Relaxed surfaces of TmAuAl2 (Cmcm)

Miller indices refer to the conventional cell with roughly a = 4.4 Å, b = 10.2 Å, c = 6.8 Å. A slab's termination, or an adsorbate's site, needn't be the most stable one. Unless it was free, the lattice is the bulk crystal's, which may come from another functional.

A (010) slab (8 Al, 4 Au and 4 Tm atoms), relaxed in RPBE:
16
Lattice="4.428 0 0 0 6.8865 0 0 0 24.7974" pbc="T T F"
Au 0 5.165 7.959
Al 2.214 3.771 8.392
Al 2.214 6.559 8.392
Tm 0 1.722 8.938
Tm 0 5.165 10.721
Al 2.214 0.363 11.079
Al 2.214 3.081 11.079
Au 0 1.722 11.931
Au 2.214 5.165 12.866
Al 0 3.806 13.718
Al 0 6.524 13.718
Tm 2.214 1.722 14.077
Tm 2.214 5.165 15.86
Al 0 0.328 16.405
Al 0 3.115 16.405
Au 2.214 1.722 16.839

A (010) slab with CO added as an adsorbate (16 Al, 8 Au, 1 C, 1 O and 8 Tm atoms), relaxed in RPBE with the first 22 atoms held:
34
Lattice="4.428 6.8865 0 -4.428 6.8865 0 0 0 24.7974" pbc="T T F"
Au 0 5.165 6.709
Au 0 12.051 6.709
Al -2.214 3.771 7.142
Al 2.214 3.771 7.142
Al -2.214 6.559 7.142
Al 2.214 6.559 7.142
Tm 0 1.722 7.688
Tm 0 8.608 7.688
Tm 0 5.165 9.471
Tm 0 12.051 9.471
Al -2.214 7.249 9.829
Al 2.214 7.249 9.829
Al -2.214 9.967 9.829
Al 2.214 9.967 9.829
Au 0 1.722 10.681
Au 0 8.608 10.681
Au -2.214 5.165 11.616
Au 2.214 5.165 11.616
Al 0 3.806 12.468
Al 0 6.524 12.468
Al 0 10.692 12.468
Al 0 13.41 12.468
Tm -2.231 8.617 12.839
Tm 2.217 8.599 12.847
Tm -2.253 5.156 14.648
Tm 2.207 5.225 14.686
Al 0.032 3.152 15.096
Al -0.021 0.386 15.165
Al -0.039 7.255 15.206
Al -0.049 10.037 15.206
C -0.15 5.138 15.561
Au -2.228 8.631 15.616
Au 2.214 8.797 15.582
O 0.791 5.899 16.292

A (010) slab with CO added as an adsorbate (16 Al, 8 Au, 1 C, 1 O and 8 Tm atoms), relaxed in RPBE with the first 22 atoms held:
34
Lattice="4.428 6.8865 0 -4.428 6.8865 0 0 0 24.7974" pbc="T T F"
Au 0 5.165 6.709
Au 0 12.051 6.709
Al -2.214 3.771 7.142
Al 2.214 3.771 7.142
Al -2.214 6.559 7.142
Al 2.214 6.559 7.142
Tm 0 1.722 7.688
Tm 0 8.608 7.688
Tm 0 5.165 9.471
Tm 0 12.051 9.471
Al -2.214 7.249 9.829
Al 2.214 7.249 9.829
Al -2.214 9.967 9.829
Al 2.214 9.967 9.829
Au 0 1.722 10.681
Au 0 8.608 10.681
Au -2.214 5.165 11.616
Au 2.214 5.165 11.616
Al 0 3.806 12.468
Al 0 6.524 12.468
Al 0 10.692 12.468
Al 0 13.41 12.468
Tm -2.214 8.606 12.838
Tm 2.213 8.61 12.838
Tm -2.199 5.165 14.749
Tm 2.364 5.165 14.709
Al -0.098 0.385 15.096
Al -0.098 9.946 15.096
Al 0.058 3.145 15.167
Al 0.058 7.186 15.166
Au -2.249 8.49 15.584
Au 2.179 8.728 15.584
C -0.068 12.052 15.854
O 1.002 12.052 16.603

A (010) slab with CO added as an adsorbate (16 Al, 8 Au, 1 C, 1 O and 8 Tm atoms), relaxed in RPBE with the first 22 atoms held:
34
Lattice="4.428 6.8865 0 -4.428 6.8865 0 0 0 24.7974" pbc="T T F"
Au 0 5.165 6.709
Au 0 12.051 6.709
Al -2.214 3.771 7.142
Al 2.214 3.771 7.142
Al -2.214 6.559 7.142
Al 2.214 6.559 7.142
Tm 0 1.722 7.688
Tm 0 8.608 7.688
Tm 0 5.165 9.471
Tm 0 12.051 9.471
Al -2.214 7.249 9.829
Al 2.214 7.249 9.829
Al -2.214 9.967 9.829
Al 2.214 9.967 9.829
Au 0 1.722 10.681
Au 0 8.608 10.681
Au -2.214 5.165 11.616
Au 2.214 5.165 11.616
Al 0 3.806 12.468
Al 0 6.524 12.468
Al 0 10.692 12.468
Al 0 13.41 12.468
Tm -2.214 8.608 12.825
Tm 2.214 8.608 12.825
Tm 2.214 5.166 14.635
Tm -2.214 5.167 14.692
Al 0.013 0.342 15.144
Al -0.014 3.105 15.145
Al -0.013 7.228 15.144
Al 0.014 9.992 15.145
Au 2.214 8.564 15.585
Au -2.214 8.658 15.585
C -2.208 5.185 17.137
O -2.205 5.195 18.288
